Relaxed structures from a DFT study of the reaction Si-H + HF → Si-F + H2 of one molecule with one Si-H bond in hydrogenated amorphous silicon carbonitride (SiCN:H) with 21% H (modelled as Si46N32C26H28)

They can include metastable forms, forms that only their symmetry keeps from distorting, and reference structures, such as a clean host or a free molecule. Many lattices were held, and may come from another functional. Learned potentials proposed many of the starting structures, and made any amorphous part.

A cell of the film with the gas or its products, at a minimum along the reaction's path (26 C, 1 F, 29 H, 32 N and 46 Si atoms), relaxed in r2SCAN+rVV10:
134
Lattice="11.2932 -0.0652 0.0186 -0.0687 11.1147 0.2766 0.0202 0.2723 11.0325" pbc="T T T"
N 8.798 1.555 0.217
C 5.465 1.419 0.432
N 8.232 5.825 0.443
Si 1.428 2.756 0.533
N 2.653 10.983 0.515
Si 6.915 9.137 0.627
C 5.231 9.809 0.737
Si 9.87 2.847 0.823
C 4.534 4.476 0.848
Si 2.914 5.453 0.927
N 11.053 10.86 0.904
H 10.828 7.32 1.017
N 11.179 6.388 1.231
Si 4.31 8.226 1.172
H 9.172 8.937 1.288
C 8.509 9.819 1.328
C 5.979 7.322 1.414
Si 4.55 2.717 1.506
C 2.794 2.232 1.601
N 0.069 2.323 1.558
Si 5.71 0.094 1.768
Si 2.771 0.428 1.918
Si 5.617 5.378 1.942
H 10.564 4.274 2.14
Si 8.349 5.357 2.127
Si 11.285 0.587 2.192
C 9.556 3.926 2.299
N 6.971 4.38 2.327
H 2.477 2.709 2.539
N 7.032 0.331 2.691
N 3.504 8.314 2.727
C 2.239 5.747 2.837
Si 0.376 6.224 2.835
N 1.415 0.072 2.917
Si 8.414 10.688 3.042
N 8.023 6.835 3.103
C 4.183 11.097 3.123
C 5.051 2.739 3.333
Si 6.301 7.334 3.29
C 9.904 0.715 3.369
H 11.201 4.896 3.387
C 5.013 5.98 3.517
Si 6.826 3.241 3.639
Si 9.77 2.605 3.656
Si 3.454 6.871 3.687
H 1.747 3.197 3.939
Si 4.101 9.456 3.864
C 10.727 7.284 4.087
N 5.765 8.793 4.137
H 11.184 8.283 4.17
Si 4.587 1.149 4.253
N 8.191 2.543 4.306
Si 2.176 4.551 4.317
Si 4.817 4.332 4.361
Si 8.863 7.603 4.398
C 8.557 9.539 4.628
Si 1.764 11.021 4.901
N 6.329 4.169 4.979
N 2.83 9.633 5.089
C 2.989 1.226 5.235
Si 6.739 9.78 5.225
C 5.881 0.289 5.355
H 2.574 2.218 5.374
N 10.489 3.008 5.359
N 1.058 5.181 5.373
Si 9.687 10.961 5.366
N 3.543 4.447 5.461
N 3.421 7.128 5.482
H 6.686 1.001 5.561
Si 0.031 6.551 5.621
N 7.93 6.769 5.689
Si 8.83 2.625 5.902
H 0.26 0.951 5.99
Si 7.045 5.233 5.996
C 0.191 11 5.966
H 3.231 0.879 6.245
Si 2.578 8.422 6.293
N 8.899 0.88 6.408
Si 0.232 4.08 6.394
H 7.687 7.45 6.417
N 8.163 4.062 6.586
Si 3.873 5.824 6.573
C 0.847 7.863 6.6
H 6.724 9.142 6.577
H 5.335 11.214 6.608
H 0.083 8.616 6.816
H 0.375 10.478 6.912
N 5.664 5.73 7.032
C 10.676 5.491 7.137
Si 9.212 4.659 7.75
Si 0.787 6.551 7.897
F 2.446 1.255 8.05
H 1.928 2.103 7.953
N 1.171 3.516 7.961
H 6.837 7.807 8.03
Si 8.847 1.067 8.145
C 2.653 6.005 8.11
C 3.142 8.841 8.095
H 4.243 8.88 8.192
Si 6.591 6.396 8.333
H 2.799 9.866 8.306
C 9.638 2.778 8.354
H 4.488 3.279 8.425
H 6.46 0.943 8.564
N 8.186 5.667 8.698
N 7.317 1.213 9.042
Si 2.497 4.432 9.025
H 4.384 0.326 9.148
H 8.997 2.905 9.23
Si 11.232 3.046 9.203
N 4.146 3.791 9.241
H 10.429 10.614 9.207
Si 2.543 7.528 9.365
N 9.568 11.065 9.514
C 0.641 7.196 9.585
H 8.113 8.799 9.628
H 0.983 10.622 9.628
H -0.032 8.058 9.681
N 5.876 6.192 9.864
N 0.977 2.097 10.155
Si 5.394 4.542 10.246
Si 8.412 4.918 10.237
N 7.01 3.793 10.339
N 7.369 8.542 10.264
C 10.273 4.341 10.426
Si 1.181 0.404 10.516
Si 4.4 0.328 10.625
Si 7.143 2.087 10.57
H 4.32 6.985 10.559
Si 0.214 5.81 10.787
C 1.755 4.742 10.851
Si 6.934 7.059 10.954
C 3.392 7.368 11.033
Si 9.465 11.317 11.264

A cell of the film with the gas or its products, at a minimum along the reaction's path (26 C, 1 F, 29 H, 32 N and 46 Si atoms), relaxed in r2SCAN+rVV10:
134
Lattice="11.2932 -0.0652 0.0186 -0.0687 11.1147 0.2766 0.0202 0.2723 11.0325" pbc="T T T"
N 8.806 1.612 0.146
C 5.478 1.481 0.378
Si 1.463 2.813 0.441
N 8.245 5.868 0.382
N 2.664 11.046 0.486
Si 6.93 9.192 0.571
Si 9.885 2.904 0.749
C 5.242 9.875 0.669
C 4.551 4.533 0.781
N 11.065 10.942 0.832
Si 2.928 5.505 0.852
H 10.668 7.238 0.968
Si 4.329 8.285 1.107
H 1.189 8.495 1.098
N 11.134 6.356 1.166
H 9.195 9.002 1.228
C 8.527 9.881 1.267
C 6.001 7.389 1.35
C 2.813 2.302 1.539
N 0.097 2.382 1.451
Si 4.57 2.781 1.453
Si 5.724 0.159 1.717
H 1.171 8.964 1.674
Si 2.792 0.507 1.884
Si 5.634 5.434 1.876
Si 0.007 0.738 2.113
H 10.573 4.311 2.093
Si 8.365 5.398 2.065
C 9.566 3.96 2.24
N 6.981 4.427 2.267
H 2.485 2.801 2.461
N 7.049 0.389 2.636
N 3.543 8.375 2.67
C 4.267 0.05 2.809
C 2.246 5.805 2.763
Si 0.378 6.253 2.762
N 1.429 0.158 2.874
N 8.037 6.882 3.038
Si 8.433 10.75 2.979
Si 6.317 7.39 3.23
C 9.92 0.783 3.306
C 5.059 2.795 3.286
H 11.225 4.927 3.343
C 5.024 6.038 3.446
Si 9.767 2.666 3.616
Si 6.837 3.297 3.591
Si 3.465 6.929 3.615
Si 4.123 9.514 3.813
H 1.769 3.252 3.888
C 10.742 7.334 4.004
H 11.201 8.332 4.067
N 5.788 8.852 4.083
Si 4.602 1.21 4.226
N 8.195 2.596 4.269
Si 4.829 4.397 4.299
Si 2.186 4.613 4.258
Si 8.88 7.657 4.327
C 8.58 9.598 4.56
N 6.341 4.239 4.918
Si 1.776 11.082 4.862
N 2.844 9.697 5.03
C 3 1.283 5.244
Si 6.766 9.837 5.167
C 5.904 0.343 5.31
N 10.5 3.074 5.306
N 1.073 5.249 5.314
Si 9.703 11.021 5.303
H 2.587 2.278 5.369
N 3.557 4.511 5.398
N 3.434 7.19 5.407
H 6.709 1.054 5.517
Si 0.043 6.62 5.549
N 7.941 6.835 5.62
H 0.268 1.012 5.942
Si 8.849 2.687 5.867
Si 7.057 5.301 5.935
C 0.201 11.062 5.915
Si 2.592 8.476 6.228
H 5.434 0.142 6.289
H 3.236 0.932 6.263
N 8.91 0.927 6.343
Si 0.248 4.157 6.349
H 7.717 7.512 6.356
N 8.167 4.128 6.533
Si 3.885 5.892 6.507
C 0.859 7.931 6.532
H 6.76 9.203 6.521
H 0.098 8.685 6.751
H 0.374 10.533 6.859
N 5.677 5.799 6.969
C 10.672 5.58 7.055
Si 9.227 4.734 7.682
Si 0.798 6.611 7.827
N 1.159 3.653 7.895
C 2.673 6.067 8.035
H 6.852 7.873 7.97
C 3.187 8.875 8.022
Si 8.854 1.116 8.078
H 4.29 8.862 8.1
H 2.888 9.907 8.248
C 9.658 2.826 8.262
H 4.535 3.42 8.304
Si 6.604 6.461 8.272
H 6.462 1.044 8.476
N 8.199 5.733 8.638
Si 2.494 4.472 8.914
N 7.321 1.273 8.972
H 4.31 0.444 9.097
H 9.018 2.961 9.137
Si 11.27 3.082 9.097
H 10.413 10.646 9.14
N 4.162 3.851 9.155
Si 2.564 7.574 9.295
C 0.659 7.239 9.525
F 1.051 10.639 9.494
N 9.567 11.118 9.451
H -0.009 8.103 9.626
H 8.119 8.864 9.558
N 5.889 6.253 9.802
N 1.063 2.134 10.039
Si 5.402 4.6 10.172
Si 8.425 4.966 10.168
N 7.392 8.597 10.209
N 7.018 3.85 10.266
C 10.282 4.373 10.344
Si 1.208 0.486 10.505
Si 7.154 2.146 10.501
H 4.339 7.042 10.497
Si 4.406 0.402 10.58
Si 0.224 5.833 10.707
C 1.778 4.791 10.767
Si 9.539 0.265 10.918
Si 6.954 7.112 10.892
C 3.409 7.424 10.97

A cell of the film after the reaction, with the volatile product taken out (26 C, 1 F, 27 H, 32 N and 46 Si atoms), relaxed in r2SCAN+rVV10:
132
Lattice="11.2932 -0.0652 0.0186 -0.0687 11.1147 0.2766 0.0202 0.2723 11.0325" pbc="T T T"
N 8.808 1.605 0.15
C 5.473 1.478 0.377
Si 1.459 2.807 0.442
N 8.243 5.873 0.382
N 2.657 11.03 0.49
Si 6.921 9.189 0.572
Si 9.885 2.901 0.749
C 5.234 9.871 0.672
C 4.549 4.53 0.782
N 11.069 10.907 0.838
Si 2.925 5.501 0.853
H 10.902 7.387 0.922
Si 4.317 8.282 1.107
N 11.195 6.439 1.152
H 9.178 8.991 1.237
C 8.518 9.876 1.27
N 0.091 2.367 1.449
C 5.993 7.388 1.35
C 2.809 2.295 1.538
Si 4.565 2.778 1.453
Si 5.717 0.157 1.718
Si 2.784 0.499 1.886
Si 5.632 5.432 1.875
Si 0.005 0.722 2.115
H 10.584 4.319 2.078
Si 8.365 5.405 2.064
C 9.575 3.97 2.235
N 6.983 4.429 2.265
H 2.48 2.792 2.461
N 7.042 0.393 2.635
N 3.512 8.374 2.663
C 4.261 0.048 2.81
C 2.249 5.796 2.768
Si 0.387 6.285 2.761
N 1.426 0.159 2.882
N 8.035 6.885 3.039
Si 8.425 10.75 2.981
Si 6.314 7.389 3.228
C 9.915 0.78 3.305
C 5.056 2.794 3.286
H 11.195 4.97 3.324
C 5.023 6.038 3.446
Si 9.774 2.668 3.611
Si 6.836 3.298 3.586
Si 3.462 6.925 3.614
Si 4.109 9.511 3.808
H 1.771 3.245 3.889
C 10.744 7.356 4.01
H 11.198 8.355 4.094
N 5.776 8.851 4.074
Si 4.597 1.208 4.226
N 8.199 2.601 4.257
Si 4.828 4.396 4.299
Si 2.187 4.607 4.258
Si 8.878 7.662 4.327
C 8.569 9.599 4.562
N 6.342 4.238 4.916
Si 1.771 11.08 4.867
N 2.84 9.695 5.033
C 2.997 1.28 5.249
Si 6.753 9.832 5.165
C 5.9 0.343 5.309
N 10.499 3.071 5.303
N 1.065 5.244 5.304
Si 9.695 11.022 5.305
H 2.584 2.275 5.378
N 3.557 4.508 5.4
N 3.435 7.187 5.406
H 6.709 1.051 5.511
Si 0.041 6.619 5.547
N 7.944 6.833 5.62
Si 8.844 2.686 5.855
Si 7.059 5.298 5.934
C 0.194 11.058 5.919
H 0.262 1.007 5.951
Si 2.592 8.473 6.228
H 5.434 0.146 6.29
H 3.237 0.927 6.266
N 8.905 0.934 6.345
Si 0.247 4.153 6.347
H 7.725 7.505 6.362
N 8.167 4.122 6.533
Si 3.887 5.889 6.507
C 0.862 7.924 6.532
H 6.739 9.192 6.515
H 0.101 8.677 6.756
H 0.365 10.525 6.86
N 5.679 5.794 6.969
C 10.671 5.575 7.053
Si 9.227 4.726 7.685
Si 0.802 6.602 7.821
N 1.161 3.649 7.897
C 2.675 6.063 8.033
H 6.856 7.867 7.97
C 3.189 8.872 8.021
Si 8.854 1.121 8.082
H 4.293 8.859 8.098
H 2.89 9.904 8.247
C 9.659 2.828 8.277
H 4.537 3.417 8.305
Si 6.605 6.456 8.273
H 6.461 1.05 8.476
N 8.199 5.726 8.639
Si 2.497 4.469 8.916
N 7.32 1.274 8.975
H 4.301 0.439 9.099
Si 11.274 3.083 9.103
H 10.409 10.643 9.137
H 9.027 2.957 9.159
N 4.164 3.847 9.156
Si 2.563 7.572 9.292
C 0.661 7.239 9.512
F 1.05 10.637 9.486
N 9.566 11.117 9.452
H -0.008 8.103 9.606
H 8.113 8.866 9.561
N 5.889 6.249 9.802
N 1.056 2.124 10.044
Si 5.403 4.597 10.175
Si 8.427 4.968 10.173
N 7.381 8.599 10.207
N 7.02 3.848 10.273
C 10.287 4.383 10.356
Si 1.204 0.474 10.505
Si 7.153 2.143 10.505
H 4.335 7.039 10.497
Si 4.4 0.396 10.581
Si 0.231 5.851 10.711
C 1.777 4.787 10.768
Si 9.538 0.253 10.921
Si 6.95 7.113 10.891
C 3.404 7.42 10.968

A cell of the film after the reaction, with the volatile product taken out (26 C, 1 F, 27 H, 32 N and 46 Si atoms), relaxed in r2SCAN+rVV10:
132
Lattice="11.2932 -0.0652 0.0186 -0.0687 11.1147 0.2766 0.0202 0.2723 11.0325" pbc="T T T"
N 8.81 1.605 0.145
C 5.475 1.477 0.373
Si 1.461 2.807 0.437
N 8.245 5.871 0.378
N 2.659 11.029 0.485
Si 6.923 9.189 0.568
Si 9.887 2.9 0.745
C 5.236 9.871 0.668
C 4.55 4.529 0.777
Si 2.927 5.501 0.849
N 11.071 10.908 0.834
H 10.848 7.361 0.93
N 11.198 6.431 1.149
Si 4.319 8.281 1.102
H 9.181 8.992 1.231
C 5.995 7.387 1.346
C 8.52 9.876 1.266
N 0.093 2.368 1.446
Si 4.567 2.777 1.448
C 2.811 2.294 1.533
Si 5.719 0.156 1.714
Si 2.786 0.498 1.881
Si 5.634 5.431 1.871
Si 0.007 0.723 2.111
H 10.582 4.318 2.075
Si 8.365 5.402 2.06
C 9.575 3.968 2.231
N 6.983 4.427 2.261
H 2.482 2.791 2.456
N 7.044 0.391 2.631
N 3.514 8.373 2.658
C 4.263 0.046 2.805
C 2.251 5.795 2.764
Si 0.389 6.278 2.757
N 1.428 0.158 2.878
N 8.036 6.884 3.034
Si 8.427 10.749 2.976
Si 6.315 7.388 3.223
C 9.917 0.78 3.302
C 5.058 2.793 3.281
H 11.205 4.958 3.321
C 5.025 6.037 3.442
Si 9.774 2.667 3.608
Si 6.837 3.295 3.583
Si 3.464 6.924 3.61
Si 4.111 9.51 3.803
H 1.773 3.243 3.886
C 10.744 7.349 4.004
H 11.199 8.348 4.083
N 5.778 8.85 4.069
Si 4.599 1.207 4.222
N 8.199 2.599 4.256
Si 4.829 4.395 4.295
Si 2.189 4.606 4.254
Si 8.879 7.659 4.323
C 8.572 9.598 4.557
N 6.343 4.236 4.912
Si 1.773 11.079 4.862
N 2.842 9.694 5.028
C 2.999 1.279 5.245
Si 6.755 9.831 5.159
C 5.902 0.341 5.305
N 10.501 3.07 5.3
N 1.068 5.242 5.301
Si 9.697 11.021 5.301
H 2.586 2.274 5.374
N 3.558 4.507 5.396
N 3.436 7.186 5.401
H 6.71 1.049 5.508
Si 0.043 6.617 5.542
N 7.943 6.832 5.615
H 0.263 1.008 5.943
Si 8.847 2.685 5.855
Si 7.059 5.297 5.929
C 0.196 11.057 5.914
Si 2.594 8.472 6.223
H 5.435 0.143 6.285
H 3.24 0.925 6.262
N 8.907 0.931 6.341
Si 0.249 4.152 6.343
H 7.719 7.508 6.353
N 8.169 4.123 6.528
Si 3.888 5.889 6.502
C 0.863 7.924 6.525
H 6.742 9.19 6.509
H 0.102 8.677 6.747
H 0.367 10.527 6.857
C 10.673 5.575 7.048
N 5.68 5.795 6.964
Si 9.229 4.729 7.679
Si 0.803 6.604 7.816
N 1.162 3.649 7.893
C 2.677 6.063 8.028
H 6.856 7.868 7.966
C 3.191 8.871 8.016
Si 8.856 1.119 8.078
H 4.294 8.859 8.093
H 2.891 9.903 8.242
C 9.66 2.828 8.27
H 4.539 3.418 8.3
Si 6.606 6.456 8.268
H 6.463 1.051 8.471
N 8.201 5.728 8.635
Si 2.498 4.469 8.91
N 7.322 1.272 8.97
H 4.303 0.439 9.094
H 9.024 2.96 9.148
Si 11.274 3.083 9.098
H 10.412 10.642 9.134
N 4.165 3.847 9.151
Si 2.565 7.571 9.287
N 9.569 11.117 9.449
C 0.662 7.238 9.508
F 1.052 10.637 9.48
H -0.006 8.103 9.605
H 8.116 8.864 9.557
N 5.891 6.248 9.798
N 1.057 2.124 10.039
Si 5.404 4.596 10.17
Si 8.428 4.967 10.168
N 7.385 8.598 10.204
N 7.021 3.847 10.268
C 10.288 4.382 10.351
Si 1.206 0.473 10.501
Si 7.155 2.143 10.501
H 4.338 7.038 10.492
Si 4.402 0.396 10.577
Si 0.234 5.85 10.705
C 1.778 4.787 10.762
Si 9.54 0.254 10.917
Si 6.952 7.112 10.887
C 3.406 7.419 10.963

A cell of the film after the reaction, with the volatile product taken out (26 C, 1 F, 27 H, 32 N and 46 Si atoms), relaxed in r2SCAN+rVV10:
132
Lattice="10.6766 -0.1583 -0.1676 -0.1569 11.6929 0.0446 -0.16 0.0459 11.3852" pbc="T T T"
H 2.206 1.43 0.207
Si 6.542 5.145 0.184
H 1.82 7.615 0.189
Si 3.712 9.525 0.184
C 6.665 11.15 0.182
C 3.649 11.319 0.316
H 7.419 0.341 0.44
H 1.172 4.689 0.411
Si 4.673 2.977 0.5
N 5.603 6.64 0.453
H 1.386 11.086 0.776
H 10.492 6.979 1.242
C 9.444 7.307 1.255
H 6.958 3.085 1.394
C 6.134 3.813 1.368
Si 9.318 9.121 1.425
N 4.868 9.049 1.533
H 9.8 0.599 1.674
N 3.802 2.086 1.71
Si 6.122 10.293 1.802
H 8.907 6.66 1.947
H 2.56 7.957 1.936
Si 3.921 0.373 2.013
Si 4.958 7.345 1.955
Si 0.993 11.153 2.179
H 2.655 6.243 2.331
H 0.447 1.835 2.372
H 5.882 4.095 2.391
C 7.723 9.507 2.377
N 0.056 9.717 2.439
C 0.004 0.84 2.49
H 3.503 2.666 2.491
C 3.117 7.218 2.52
H 6.226 0.837 2.619
H 6.91 6.038 2.697
C 5.607 -0.012 2.97
H 8.038 10.321 3.064
N 2.481 11.486 3.125
C 6.259 6.714 3.267
Si 7.359 8.238 3.697
H 4.142 3.872 3.842
H 1.362 4.287 3.833
Si 10.368 8.946 3.83
N 3.894 4.848 4.013
Si 10.228 0.385 4.071
H 8.506 1.914 4.071
N 9.031 7.854 4.242
H 0.929 8.364 4.202
Si 2.893 7.662 4.343
N 8.652 0.953 4.382
H 1.38 1.978 4.659
F 6.145 2.084 4.727
Si 5.204 5.822 4.667
N 9.962 10.379 4.655
Si 2.302 4.918 4.805
Si 2.92 11.157 4.799
Si 5.81 0.504 4.95
N 6.424 9.106 4.883
N 4.337 7.168 5.14
C 3.251 9.363 5.072
N 0.626 1.581 5.217
N 1.771 6.56 5.172
H 7.5 6.529 5.59
Si 4.882 8.688 5.574
N 4.226 0.475 5.688
Si 8.745 7.259 5.851
N 1.716 11.118 5.993
Si 8.602 0.836 6.107
H 9.41 2.994 6.121
H 2.046 2.956 6.207
Si 9.947 9.834 6.327
C 2.45 3.953 6.356
C 5.538 5.217 6.426
Si 6.968 9.686 6.447
C 6.876 11.597 6.455
Si 1.008 0.678 6.65
H 6.492 4.698 6.599
N 9.921 6.252 6.625
Si 0.836 7.054 6.565
N 0.611 8.786 6.574
Si 2.131 9.588 6.561
N 8.775 2.457 6.714
C 8.517 8.821 6.92
Si 4.255 3.961 7.048
C 9.867 11.551 6.979
H 7.67 5.992 7.297
C 5.514 8.813 7.326
Si 4.09 0.98 7.493
N 4.923 2.472 7.673
Si 5.549 6.841 7.712
Si 2.02 4.71 8.048
C 2.157 0.982 8.162
C 1.419 6.453 8.236
C 7.313 6.501 8.188
Si 6.919 0.305 8.28
C 2.753 9.509 8.308
Si 8.893 2.701 8.421
Si 10.205 5.972 8.39
N 3.61 4.555 8.471
Si 8.213 8.031 8.604
Si 4.567 9.779 8.602
Si 9.81 -0.107 8.732
N 9.097 4.427 8.755
C 4.985 11.585 8.764
N 7.334 1.944 8.861
N 10.096 1.574 9.09
Si 1.905 10.999 9.084
N 8.043 11.042 9.115
C 4.394 6.902 9.247
Si 2.581 7.738 9.188
Si 5.818 2.679 9.26
N 1.22 3.826 9.274
Si 1.109 2.112 9.388
Si 7.621 5.137 9.356
C 9.775 7.463 9.511
N 0.282 10.655 9.486
C 6.028 4.388 9.84
Si 4.354 5.133 9.816
C 7.266 8.375 10.229
N 4.673 9.307 10.288
Si 0.031 9.171 10.407
Si 5.517 7.821 10.455
Si 5.087 0.197 10.635
N 5.066 1.939 10.643
Si 7.728 10.142 10.576
Si 1.861 3.867 10.942
C 1.883 8.5 10.897
N 1.593 2.175 11.024
N 7.93 5.622 10.985
Si 8.589 7.18 10.965
N 3.529 4.313 11.162
N 9.363 9.786 11.222

A cell of the film with the gas or its products, at a minimum along the reaction's path (26 C, 1 F, 29 H, 32 N and 46 Si atoms), relaxed in r2SCAN+rVV10:
134
Lattice="11.1336 0.1343 0.0898 0.134 11.1444 -0.0813 0.0886 -0.0813 11.3627" pbc="T T T"
H 10.101 2.35 0.092
H 3.127 3.119 0.101
C 9.501 6.208 0.156
H 4.274 6.569 0.252
H 1.085 1.56 0.394
H 10.228 5.422 0.392
Si 7.738 5.837 0.407
C 10.964 10.055 0.506
C 4.737 10.607 0.498
H 8.708 1.366 0.587
Si 1.549 10.312 0.688
N 6.926 7.324 0.847
C 8.147 10.117 0.85
Si 3.451 1.049 1.043
Si 6.234 3.445 1.028
C 9.651 7.495 1.022
C 1.587 0.938 1.145
Si 6.594 11.115 1.09
Si 4.06 8.817 1.274
N 7.59 4.467 1.488
N 6.403 1.777 1.55
Si 7.954 8.435 1.601
Si 9.806 10.504 1.812
H 4.969 5.306 1.879
H 1.041 6.236 1.964
C 2.436 9.385 2.05
H 3.958 3.912 2.184
C 4.998 4.256 2.219
N 10.177 0.853 2.619
Si 10.088 7.2 2.695
N 6.367 10.82 2.72
C 3.779 1.241 2.846
N 0.485 6.323 2.814
N 4.795 8.192 2.751
Si 0.857 1.219 2.879
Si 5.568 1.201 3.012
Si 8.404 4.567 3.084
N 10.416 9.072 3.124
N 9.868 3.7 3.184
N 1.695 2.982 3.285
N 8.815 6.223 3.402
Si 1.098 9.234 3.427
Si 3.234 10.669 3.352
Si 5.866 9.413 3.451
C 7.534 8.604 3.552
Si 9.611 2.018 3.689
C 1.471 10.943 3.939
H 10.009 9.308 4.042
H 8.125 9.407 3.99
Si 0.312 3.715 4.095
Si 5.531 4.516 4.058
N 3.002 6.111 4.088
Si 3.12 2.456 4.167
Si 4.312 7.247 4.181
Si 1.349 6.507 4.276
Si 7.586 6.974 4.418
C 5.831 6.299 4.499
C 4.542 10.156 4.532
C 7.248 3.93 4.575
N 5.769 1.503 4.654
N 11.029 2.252 4.686
N 1.233 8.164 4.794
N 8.656 1.436 5.042
C 4.223 3.757 5.233
Si 7.139 2.182 5.343
Si 4.558 0.59 5.532
N 2.94 1.36 5.547
Si 2.903 5.013 5.481
C 0.923 5.091 5.45
H 5.786 6.148 5.593
Si 1.513 0.318 5.749
N 8.201 6.458 6.001
C 3.871 7.903 6.03
F 8.388 9.75 6.034
Si 10.023 1.989 6.05
H 10.094 4.379 6.063
H 6.375 8.755 6.071
Si 5.002 9.321 6.113
Si 7.811 4.745 6.242
Si 2.122 8.482 6.302
H 9.193 9.584 6.535
N 0.081 0.802 6.644
C 9.41 3.708 6.6
H 4.178 7.084 6.687
N 2.252 10.163 6.68
H 3.138 5.575 6.832
H 7.836 7.001 6.788
N 6.472 2.131 6.982
Si 5.295 3.443 7.04
H 10.359 9.396 6.975
C 5.067 10.945 7.054
Si 0.555 5.797 7.428
N 6.481 4.674 7.476
C 1.088 7.649 7.676
H 8.87 11.169 7.808
Si 3.37 10.822 7.892
Si 6.327 0.705 8.014
H 2.538 2.048 8.08
H 1.575 4.958 8.12
Si 0.414 0.889 8.316
Si 10.882 9.077 8.346
Si 9.791 3.856 8.363
N 4.378 3.18 8.487
N 10.263 5.535 8.541
H 1.787 7.518 8.524
C 2.218 1.139 8.59
H 3.591 3.817 8.611
C 8.017 0.294 8.677
N 10.472 2.315 8.845
N 3.905 9.739 9.114
N 11.25 10.663 9.066
N 8.362 3.526 9.256
Si 6.93 4.472 9.266
Si 8.85 1.875 9.503
N 5.536 0.854 9.6
C 9.639 8.36 9.558
H 2.404 1.294 9.658
Si 9.259 6.53 9.651
H 3.176 9.366 9.718
C 7.343 6.113 9.923
Si 4.928 2.418 9.987
N 6.641 9.221 9.984
Si 8.371 9.871 9.996
Si 5.242 10.351 10.072
H 3.726 7.586 10.388
Si 10.281 10.931 10.523
N 6.059 3.573 10.607
Si 6.309 7.596 10.633
H 0.849 7.461 10.801
H 2.309 9.86 10.804
C 9.511 1.468 11.15
N 3.785 2.222 11.241
C 4.469 7.497 11.187
Si 10.702 8.325 11.183

A cell of the film with the gas or its products, at a minimum along the reaction's path (26 C, 1 F, 29 H, 32 N and 46 Si atoms), relaxed in r2SCAN+rVV10:
134
Lattice="11.1336 0.1343 0.0898 0.134 11.1444 -0.0813 0.0886 -0.0813 11.3627" pbc="T T T"
H 3.142 3.069 0.104
C 9.506 6.191 0.188
H 4.309 6.557 0.248
H 1.126 1.511 0.326
H 10.225 5.398 0.422
Si 7.741 5.843 0.445
C 10.936 10.044 0.532
C 4.782 10.581 0.514
H 8.569 1.383 0.557
Si 1.538 10.255 0.655
N 6.954 7.353 0.864
Si 3.482 0.999 1.04
C 1.619 0.883 1.078
Si 6.234 3.434 1.057
C 9.664 7.472 1.058
C 8.214 10.154 1.066
Si 6.651 11.101 1.156
Si 4.071 8.796 1.291
N 7.581 4.469 1.522
N 6.407 1.769 1.595
Si 7.984 8.446 1.664
H 4.949 5.287 1.902
Si 9.824 10.494 1.888
H 1.042 6.216 1.999
C 2.434 9.367 2.046
H 3.949 3.882 2.197
C 4.987 4.235 2.238
N 10.232 0.883 2.651
Si 10.1 7.194 2.734
Si 0.908 1.182 2.785
N 4.782 8.17 2.777
N 6.306 10.805 2.763
C 3.756 1.225 2.853
N 0.486 6.283 2.851
Si 5.543 1.193 3.034
Si 8.408 4.559 3.114
N 9.873 3.694 3.216
N 10.441 9.037 3.167
N 1.646 2.931 3.266
N 8.823 6.208 3.442
Si 1.096 9.216 3.444
Si 3.226 10.645 3.363
Si 5.852 9.386 3.484
C 7.503 8.565 3.6
Si 9.688 2.034 3.75
C 1.462 10.941 3.929
Si 0.313 3.722 4.129
Si 5.517 4.491 4.076
N 3.007 6.092 4.115
H 8.12 9.335 4.056
H 10.035 9.309 4.089
Si 3.084 2.433 4.168
Si 4.312 7.228 4.209
Si 1.357 6.499 4.304
Si 7.573 6.945 4.445
C 5.822 6.265 4.521
C 7.243 3.918 4.603
C 4.518 10.139 4.559
N 5.756 1.49 4.678
N 11.019 2.32 4.826
N 1.269 8.155 4.81
N 8.659 1.418 5.09
H 8.777 0.084 5.207
C 4.203 3.731 5.244
F 9.143 10.196 5.327
Si 7.114 2.194 5.362
Si 4.518 0.585 5.54
Si 2.902 5.001 5.509
C 0.929 5.085 5.479
N 2.905 1.353 5.554
H 5.771 6.114 5.614
Si 1.473 0.31 5.753
N 8.173 6.447 6.037
H 10.037 4.394 6.08
C 3.898 7.894 6.065
H 6.422 8.852 6.124
Si 5.002 9.335 6.141
Si 10.036 2.034 6.166
Si 7.774 4.749 6.285
Si 2.131 8.47 6.327
C 9.364 3.733 6.642
H 4.203 7.08 6.729
N 2.236 10.157 6.695
N 11.188 0.893 6.774
H 7.834 7.01 6.821
H 3.157 5.559 6.858
N 6.467 2.137 6.997
H 10.186 9.326 6.999
Si 5.268 3.431 7.064
C 5.026 10.967 7.069
N 6.438 4.671 7.511
Si 0.567 5.782 7.46
H 8.822 11.141 7.55
C 1.094 7.632 7.691
Si 3.342 10.818 7.913
Si 6.302 0.696 7.99
H 2.446 2.015 8.096
H 1.585 4.935 8.147
Si 10.829 9.048 8.292
Si 0.366 0.82 8.363
Si 9.769 3.849 8.399
C 8.026 0.216 8.485
N 4.364 3.127 8.507
C 2.169 1.107 8.634
H 3.548 3.726 8.637
N 10.278 5.506 8.589
H 1.776 7.516 8.556
N 10.433 2.282 8.834
N 3.926 9.754 9.133
N 11.136 10.627 9.115
N 8.325 3.485 9.254
Si 6.912 4.459 9.296
Si 8.809 1.82 9.441
C 9.623 8.313 9.538
N 5.611 0.842 9.618
H 2.381 1.287 9.691
Si 9.261 6.501 9.68
H 3.215 9.362 9.746
Si 8.339 9.811 9.705
Si 4.951 2.393 10.005
C 7.347 6.093 9.954
N 6.666 9.214 9.972
Si 5.27 10.352 10.087
H 3.755 7.578 10.393
N 6.049 3.568 10.635
Si 10.125 10.853 10.583
Si 6.336 7.591 10.654
H 0.809 7.462 10.785
H 2.276 9.742 10.779
C 9.384 1.412 11.12
N 3.811 2.178 11.249
C 4.496 7.491 11.195
Si 10.665 8.317 11.197
H 10.09 2.201 11.392
